Relaxed surfaces of CuAlW2N4 (Pnnm)

Miller indices refer to the conventional cell with roughly a = 5.0 Å, b = 10.3 Å, c = 2.9 Å. A slab's termination, or an adsorbate's site, needn't be the most stable one. Unless it was free, the lattice is the bulk crystal's, which may come from another functional.

A (101) slab (10 Al, 10 Cu, 40 N and 20 W atoms), relaxed in r2SCAN with the first 32 atoms held:
80
Lattice="5.8141 0 0 0 10.3677 0 0 0 27.1074" pbc="T T F"
Al 0.063 0 11.533
Cu 2.97 0 11.533
Cu 0.063 5.184 11.533
Al 2.97 5.184 11.533
N 1.306 1.364 12.24
N 4.213 3.82 12.24
N 4.438 1.209 12.368
N 1.531 3.974 12.368
W 4.555 7.671 12.435
W 1.648 7.881 12.435
W 2.87 2.487 13.13
W 5.777 2.697 13.13
N 2.987 6.393 13.197
N 0.08 9.158 13.197
N 0.305 6.548 13.325
N 3.212 9.004 13.325
Cu 1.548 0 14.032
Al 4.455 0 14.032
Al 1.548 5.184 14.032
Cu 4.455 5.184 14.032
N 5.698 1.364 14.739
N 2.791 3.82 14.739
N 3.016 1.209 14.867
N 0.109 3.974 14.867
W 3.133 7.671 14.934
W 0.226 7.881 14.934
W 1.448 2.487 15.629
W 4.355 2.697 15.629
N 1.565 6.393 15.696
N 4.472 9.158 15.696
N 4.697 6.548 15.824
N 1.79 9.004 15.824
N 1.452 1.525 7.418
N 4.359 3.659 7.418
W 1.614 7.685 7.578
W 4.521 7.867 7.578
Cu 4.33 0.272 8.042
Cu 1.423 4.912 8.042
W 2.839 2.631 8.206
W 5.746 2.553 8.206
N 0.046 6.439 8.235
N 2.953 9.112 8.235
N 3.161 6.506 8.287
N 0.254 9.045 8.287
Al 1.506 0.118 8.825
Al 4.413 5.066 8.825
N 2.758 1.351 9.806
N 5.665 3.833 9.806
N 0.064 1.232 9.878
N 2.971 3.951 9.878
W 0.166 7.704 9.961
W 3.073 7.847 9.961
W 4.314 2.494 10.648
W 1.407 2.69 10.648
N 4.431 6.418 10.732
N 1.524 9.134 10.732
N 1.699 6.568 10.837
N 4.606 8.984 10.837
Al 0.171 5.227 16.466
Al 3.078 10.325 16.466
N 1.522 1.262 17.295
N 4.243 1.393 17.264
N 1.336 3.79 17.264
N 4.429 3.922 17.295
W 1.72 7.72 17.477
W 4.627 7.832 17.477
W 5.742 2.507 18.076
W 2.835 2.677 18.076
N 0.197 6.289 18.107
N 3.104 9.263 18.107
N 3.314 6.634 18.416
N 0.407 8.917 18.416
Cu 4.951 0 18.611
Cu 2.044 5.184 18.611
Al 4.632 5.194 18.766
Al 1.725 10.358 18.766
N 2.539 1.476 19.745
N 5.446 3.708 19.745
Cu 4.134 2.419 20.221
Cu 1.227 2.765 20.221

A (010) slab (4 Al, 4 Cu, 16 N and 8 W atoms), relaxed in r2SCAN with the first 12 atoms held:
32
Lattice="5.7507 0 0 2.8754 5.0533 0 0 0 25.1077" pbc="T T F"
N 2.875 3.623 11.19
N 5.751 3.623 11.19
N 1.438 0.837 11.344
N 4.313 0.837 11.344
Al 0 0 12.554
Al 2.875 0 12.554
Cu 1.438 2.527 12.554
Cu 4.313 2.527 12.554
N 4.313 4.216 13.763
N 7.188 4.216 13.763
N 2.875 1.43 13.918
N 5.751 1.43 13.918
Cu 5.692 0.213 7.537
Al 7.125 2.63 7.667
N 2.801 3.457 8.612
N 1.418 1.053 8.709
N 5.797 3.436 8.691
N 4.335 1.006 8.782
W 4.319 4.334 9.831
W 7.181 4.361 9.913
W 2.899 1.81 9.988
W 5.739 1.823 10.046
W 2.851 3.243 15.12
W 5.762 3.231 15.062
W 4.32 0.692 15.194
W 1.432 0.719 15.276
N 7.167 4.047 16.326
N 5.704 1.618 16.417
N 4.333 4 16.398
N 2.95 1.596 16.496
Al 4.377 2.423 17.441
Cu 5.809 4.841 17.57

A (110) slab (6 Al, 6 Cu, 24 N and 12 W atoms), relaxed in r2SCAN with the first 16 atoms held:
48
Lattice="2.8754 0 0 0 11.5336 0 0 0 27.7724" pbc="T T F"
N 1.438 8.368 11.912
W 0 1.205 12.443
N 1.438 2.721 12.513
Cu 0 4.428 12.901
Cu 1.438 10.195 12.901
N 1.438 6.135 13.289
W 0 7.651 13.359
N 1.438 0.489 13.889
N 0 9.449 14.484
W 1.438 2.501 14.622
N 0 4.081 14.949
Al 1.438 5.535 15.172
Al 0 11.302 15.172
N 0 6.989 15.395
W 1.438 8.569 15.722
N 0 1.621 15.86
Cu 1.438 8.263 7.239
N 1.438 6.389 7.649
Cu 0 2.888 7.916
N 1.438 0.268 7.983
W 0 10.398 8.043
N 1.438 3.967 8.69
W 0 5.604 8.727
N 1.438 9.768 9.441
N 0 7.186 9.987
W 1.438 0.264 10.091
N 0 1.821 10.392
Al 1.438 3.31 10.533
Al 0 9.017 10.622
N 0 4.779 10.848
W 1.438 6.333 11.194
N 0 10.946 11.347
N 1.438 10.588 16.416
W 0 3.402 17.011
N 1.438 4.919 17.101
Cu 0 6.565 17.501
Cu 1.438 0.763 17.74
N 1.438 8.372 17.768
W 0 9.884 17.836
N 1.438 2.673 18.48
W 1.438 4.858 19.261
N 0 6.474 19.517
Al 1.438 7.866 19.595
Al 0 2.297 19.794
W 1.438 10.936 19.93
N 0 9.306 19.956
N 0 4.023 20.395
N 0 0.647 20.581

A (100) slab (6 Al, 6 Cu, 24 N and 12 W atoms), relaxed in r2SCAN with the first 22 atoms held:
48
Lattice="2.8754 0 0 0 10.3677 0 0 0 30.7516" pbc="T T F"
W 1.438 7.881 12.289
N 1.438 3.974 12.423
N 1.438 1.364 12.682
N 0 6.548 13.016
N 0 9.158 13.275
W 0 2.697 13.409
Al 1.438 0 14.112
Cu 1.438 5.184 14.112
W 0 7.671 14.815
N 0 1.209 14.95
N 0 3.82 15.209
N 1.438 9.004 15.542
N 1.438 6.393 15.802
W 1.438 2.487 15.936
Cu 0 0 16.639
Al 0 5.184 16.639
W 1.438 7.881 17.342
N 1.438 3.974 17.477
N 1.438 1.364 17.736
N 0 6.548 18.069
N 0 9.158 18.328
W 0 2.697 18.463
N 1.438 4.661 7.495
N 1.438 2.187 8.231
W 0 3.64 8.251
Cu 1.438 6.126 8.665
N 1.438 9.053 8.865
Al 1.438 0.494 9.029
W 0 8.016 9.824
N 0 1.034 10.206
N 0 3.822 10.192
N 1.438 6.457 10.744
W 1.438 2.452 10.911
Al 0 5.303 11.483
Cu 0 10.051 11.526
Cu 1.438 4.867 19.226
Al 1.438 0.119 19.269
W 0 7.636 19.841
N 0 1.273 20.008
N 1.438 6.218 20.546
N 1.438 9.006 20.56
W 1.438 2.832 20.928
Al 0 5.678 21.723
N 0 3.869 21.887
Cu 0 0.942 22.087
N 0 7.37 22.52
W 1.438 8.824 22.501
N 0 9.845 23.257
